Relaxed surfaces of WS2 (P63/mmc)

Miller indices refer to the conventional cell with roughly a = 3.2 Å, c = 12.3 Å. A slab's termination, or an adsorbate's site, needn't be the most stable one. Unless it was free, the lattice is the bulk crystal's, which may come from another functional.

A (0001) slab (4 S and 2 W atoms), relaxed in r2SCAN:
6
Lattice="3.1197 0 0 -1.5598 2.7017 0 0 0 23.8407" pbc="T T F"
S 1.56 0.901 7.051
W 0 1.801 8.631
S 1.56 0.901 10.212
S 0 1.801 13.628
W 1.56 0.901 15.21
S 0 1.801 16.79

A (0001) slab with H added as an adsorbate (1 H, 16 S and 8 W atoms), relaxed in r2SCAN with the first 12 atoms held:
25
Lattice="6.2394 0 0 -3.1197 5.4035 0 0 0 23.8407" pbc="T T F"
S 1.56 0.901 5.801
S 4.68 0.901 5.801
S 0 3.602 5.801
S 3.12 3.602 5.801
W 0 1.801 7.381
W 3.12 1.801 7.381
W -1.56 4.503 7.381
W 1.56 4.503 7.381
S 1.56 0.901 8.962
S 4.68 0.901 8.962
S 0 3.602 8.962
S 3.12 3.602 8.962
S 3.112 1.809 12.326
S -1.575 4.496 12.327
S 1.561 4.496 12.327
S -0.008 1.799 12.38
W 1.606 0.868 13.935
W 4.618 0.867 13.935
W 3.112 3.6 13.936
W -0.007 3.662 13.935
S -0.008 1.799 15.4
S 3.112 1.817 15.55
S -1.583 4.492 15.55
S 1.568 4.492 15.55
H -0.011 1.796 16.769

A (0001) slab with H added as an adsorbate (1 H, 16 S and 8 W atoms), relaxed in r2SCAN with the first 12 atoms held:
25
Lattice="6.2394 0 0 -3.1197 5.4035 0 0 0 23.8407" pbc="T T F"
S 1.56 0.901 5.801
S 4.68 0.901 5.801
S 0 3.602 5.801
S 3.12 3.602 5.801
W 0 1.801 7.381
W 3.12 1.801 7.381
W -1.56 4.503 7.381
W 1.56 4.503 7.381
S 1.56 0.901 8.962
S 4.68 0.901 8.962
S 0 3.602 8.962
S 3.12 3.602 8.962
S -0.008 1.822 12.389
S 3.157 1.804 12.357
S -1.529 4.494 12.357
S 1.554 4.523 12.394
W 1.57 0.911 13.873
W 3.124 3.616 13.949
W 4.692 0.922 13.997
W 0.003 3.606 13.996
S 3.072 1.82 15.522
S -1.587 4.56 15.522
S 1.569 4.514 15.562
S -0.315 2 15.856
H 0.846 1.328 16.066

A (0001) slab with H added as an adsorbate (1 H, 16 S and 8 W atoms, net moment 1 μB), relaxed in r2SCAN with the first 12 atoms held:
25
Lattice="6.2394 0 0 -3.1197 5.4035 0 0 0 23.8407" pbc="T T F"
S 1.56 0.901 5.801
S 4.68 0.901 5.801
S 0 3.602 5.801
S 3.12 3.602 5.801
W 0 1.801 7.381
W 3.12 1.801 7.381
W -1.56 4.503 7.381
W 1.56 4.503 7.381
S 1.56 0.901 8.962
S 4.68 0.901 8.962
S 0 3.602 8.962
S 3.12 3.602 8.962
S -0.019 1.817 12.415
S 3.164 1.817 12.359
S -1.548 4.463 12.359
S 1.539 4.519 12.417
W 1.581 0.892 13.851
W 4.671 0.918 14.017
W -0.016 3.608 14.017
W 3.099 3.619 13.967
S 3.032 1.812 15.524
S -1.609 4.58 15.524
S 1.55 4.512 15.578
S -0.35 2.008 15.89
H 0.797 1.349 16.144

A (0001) slab with H added as an adsorbate (1 H, 16 S and 8 W atoms), relaxed in r2SCAN with the first 12 atoms held:
25
Lattice="6.2394 0 0 -3.1197 5.4035 0 0 0 23.8407" pbc="T T F"
S 1.56 0.901 5.801
S 4.68 0.901 5.801
S 0 3.602 5.801
S 3.12 3.602 5.801
W 0 1.801 7.381
W 3.12 1.801 7.381
W -1.56 4.503 7.381
W 1.56 4.503 7.381
S 1.56 0.901 8.962
S 4.68 0.901 8.962
S 0 3.602 8.962
S 3.12 3.602 8.962
S 0.015 1.845 12.33
S 3.135 1.831 12.265
S -1.532 4.524 12.33
S 1.56 4.523 12.33
H 0.015 0.029 13.927
W 1.646 0.971 13.926
W 4.625 0.97 13.926
W 0.014 3.631 13.925
W 3.135 3.551 13.926
S 0.015 1.846 15.52
S -1.531 4.524 15.52
S 1.56 4.524 15.52
S 3.136 1.831 15.587

A (0001) slab with CO added as an adsorbate (1 C, 1 O, 16 S and 8 W atoms), relaxed in r2SCAN with the first 12 atoms held:
26
Lattice="6.2394 0 0 -3.1197 5.4035 0 0 0 23.8407" pbc="T T F"
S 1.56 0.901 5.801
S 4.68 0.901 5.801
S 0 3.602 5.801
S 3.12 3.602 5.801
W 0 1.801 7.381
W 3.12 1.801 7.381
W -1.56 4.503 7.381
W 1.56 4.503 7.381
S 1.56 0.901 8.962
S 4.68 0.901 8.962
S 0 3.602 8.962
S 3.12 3.602 8.962
S -0.006 1.796 12.386
S 3.114 1.795 12.386
S -1.565 4.498 12.385
S 1.554 4.497 12.386
W 1.554 0.895 13.967
W 4.674 0.895 13.967
W -0.006 3.597 13.967
W 3.115 3.597 13.966
S -0.005 1.796 15.548
S 3.114 1.796 15.547
S -1.566 4.497 15.548
S 1.554 4.497 15.547
C 3.787 0.358 18.971
O 4.76 0.915 19.087

A (0001) slab (16 S and 8 W atoms), relaxed in HSE06+D4 with the first 12 atoms held:
24
Lattice="6.2394 0 0 -3.1197 5.4035 0 0 0 23.8407" pbc="T T F"
S 1.56 0.901 5.801
S 4.68 0.901 5.801
S 0 3.602 5.801
S 3.12 3.602 5.801
W 0 1.801 7.381
W 3.12 1.801 7.381
W -1.56 4.503 7.381
W 1.56 4.503 7.381
S 1.56 0.901 8.962
S 4.68 0.901 8.962
S 0 3.602 8.962
S 3.12 3.602 8.962
S 0 1.801 11.924
S 3.12 1.801 11.924
S -1.56 4.503 11.924
S 1.56 4.503 11.924
W 1.56 0.901 13.488
W 4.68 0.901 13.488
W 0 3.602 13.488
W 3.12 3.602 13.488
S 0 1.801 15.055
S 3.12 1.801 15.055
S -1.56 4.503 15.055
S 1.56 4.503 15.055

A (0001) slab with CO added as an adsorbate (1 C, 1 O, 16 S and 8 W atoms), relaxed in HSE06+D4 with the first 12 atoms held:
26
Lattice="6.2394 0 0 -3.1197 5.4035 0 0 0 23.8407" pbc="T T F"
S 1.56 0.901 5.801
S 4.68 0.901 5.801
S 0 3.602 5.801
S 3.12 3.602 5.801
W 0 1.801 7.381
W 3.12 1.801 7.381
W -1.56 4.503 7.381
W 1.56 4.503 7.381
S 1.56 0.901 8.962
S 4.68 0.901 8.962
S 0 3.602 8.962
S 3.12 3.602 8.962
S 0.005 1.785 11.92
S 3.126 1.784 11.92
S -1.553 4.487 11.918
S 1.566 4.487 11.92
W 1.565 0.884 13.484
W 4.686 0.884 13.485
W 0.005 3.586 13.484
W 3.127 3.587 13.482
S 3.124 1.787 15.048
S 1.567 4.484 15.048
S 0.007 1.785 15.052
S -1.554 4.487 15.052
C 3.962 0.407 18.19
O 4.918 0.971 18.357

A (0001) slab (4 S and 2 W atoms), relaxed in RPBE:
6
Lattice="3.1197 0 0 -1.5598 2.7017 0 0 0 23.873" pbc="T T F"
S 0 1.801 6.202
W 1.56 0.901 7.807
S 0 1.801 9.412
S 1.56 0.901 14.461
W 0 1.801 16.066
S 1.56 0.901 17.671

A (0001) slab with H added as an adsorbate (1 H, 12 S and 6 W atoms, net moment 0.8 μB), relaxed in RPBE with the first 9 atoms held:
19
Lattice="0 5.4035 0 -4.6795 2.7017 0 0 0 23.873" pbc="T T F"
S -3.12 1.801 4.952
S 0 1.801 4.952
S -1.56 4.503 4.952
W -1.56 0.901 6.557
W -3.12 3.602 6.557
W 0 3.602 6.557
S -3.12 1.801 8.162
S 0 1.801 8.162
S -1.56 4.503 8.162
S -3.051 3.193 13.247
S -4.588 5.894 13.247
S -1.48 5.925 13.269
W -1.48 4.098 14.809
W -4.6 4.119 14.883
W -3.039 6.821 14.883
S -3.017 3.24 16.467
S -4.622 5.941 16.467
S -1.48 6.031 16.598
H -1.477 1.689 17.577

A (0001) slab with H added as an adsorbate (1 H, 12 S and 6 W atoms), relaxed in RPBE with the first 9 atoms held:
19
Lattice="0 5.4035 0 -4.6795 2.7017 0 0 0 23.873" pbc="T T F"
S -3.12 1.801 4.952
S 0 1.801 4.952
S -1.56 4.503 4.952
W -1.56 0.901 6.557
W -3.12 3.602 6.557
W 0 3.602 6.557
S -3.12 1.801 8.162
S 0 1.801 8.162
S -1.56 4.503 8.162
S -3.469 3.333 13.432
S -0.361 3.303 13.377
S -1.901 6.003 13.377
W -0.372 1.538 15.019
W -1.888 4.239 15.02
W -3.47 6.892 14.957
S -0.321 3.343 16.614
S -1.937 6.045 16.614
S -3.471 3.433 16.73
H -3.474 4.525 17.667

A (0001) slab with H added as an adsorbate (1 H, 12 S and 6 W atoms), relaxed in RPBE with the first 9 atoms held:
19
Lattice="0 5.4035 0 -4.6795 2.7017 0 0 0 23.873" pbc="T T F"
S -3.12 1.801 4.952
S 0 1.801 4.952
S -1.56 4.503 4.952
W -1.56 0.901 6.557
W -3.12 3.602 6.557
W 0 3.602 6.557
S -3.12 1.801 8.162
S 0 1.801 8.162
S -1.56 4.503 8.162
S -3.001 3.673 13.23
S -1.432 0.96 13.299
S -4.54 6.378 13.263
W -2.981 1.906 14.919
H -4.593 2.775 14.921
W -1.508 4.482 14.919
W -4.503 4.626 14.919
S -1.432 0.96 16.538
S -3 3.674 16.608
S -4.541 6.378 16.575

A (0001) slab (12 S and 6 W atoms), relaxed in RPBE with the first 9 atoms held:
18
Lattice="0 5.4035 0 -4.6795 2.7017 0 0 0 23.873" pbc="T T F"
S -3.12 1.801 4.952
S 0 1.801 4.952
S -1.56 4.503 4.952
W -1.56 0.901 6.557
W -3.12 3.602 6.557
W 0 3.602 6.557
S -3.12 1.801 8.162
S 0 1.801 8.162
S -1.56 4.503 8.162
S -3.044 3.272 13.384
S -4.603 5.974 13.384
S -1.484 5.974 13.383
W -4.603 4.173 14.99
W -1.484 4.173 14.99
W -3.043 6.874 14.99
S -3.043 3.272 16.596
S -4.603 5.974 16.596
S -1.484 5.974 16.596

A (0001) slab (4 S and 2 W atoms), relaxed in r2SCAN+rVV10:
6
Lattice="3.1197 0 0 -1.5598 2.7017 0 0 0 23.8244" pbc="T T F"
S 1.56 0.901 7.19
W 0 1.801 8.77
S 1.56 0.901 10.35
S 0 1.801 13.474
W 1.56 0.901 15.055
S 0 1.801 16.635

A (0001) slab (8 S and 4 W atoms), relaxed in r2SCAN+rVV10 with the first 6 atoms held:
12
Lattice="3.1197 0 0 -1.5598 2.7017 0 0 0 35.748" pbc="T T F"
S 0 1.801 13.332
W 1.56 0.901 14.893
S 0 1.801 16.454
S 1.56 0.901 19.294
W 0 1.801 20.855
S 1.56 0.901 22.416
S 1.56 0.901 7.043
W 0 1.801 8.623
S 1.56 0.901 10.203
S 0 1.801 25.545
W 1.56 0.901 27.125
S 0 1.801 28.705
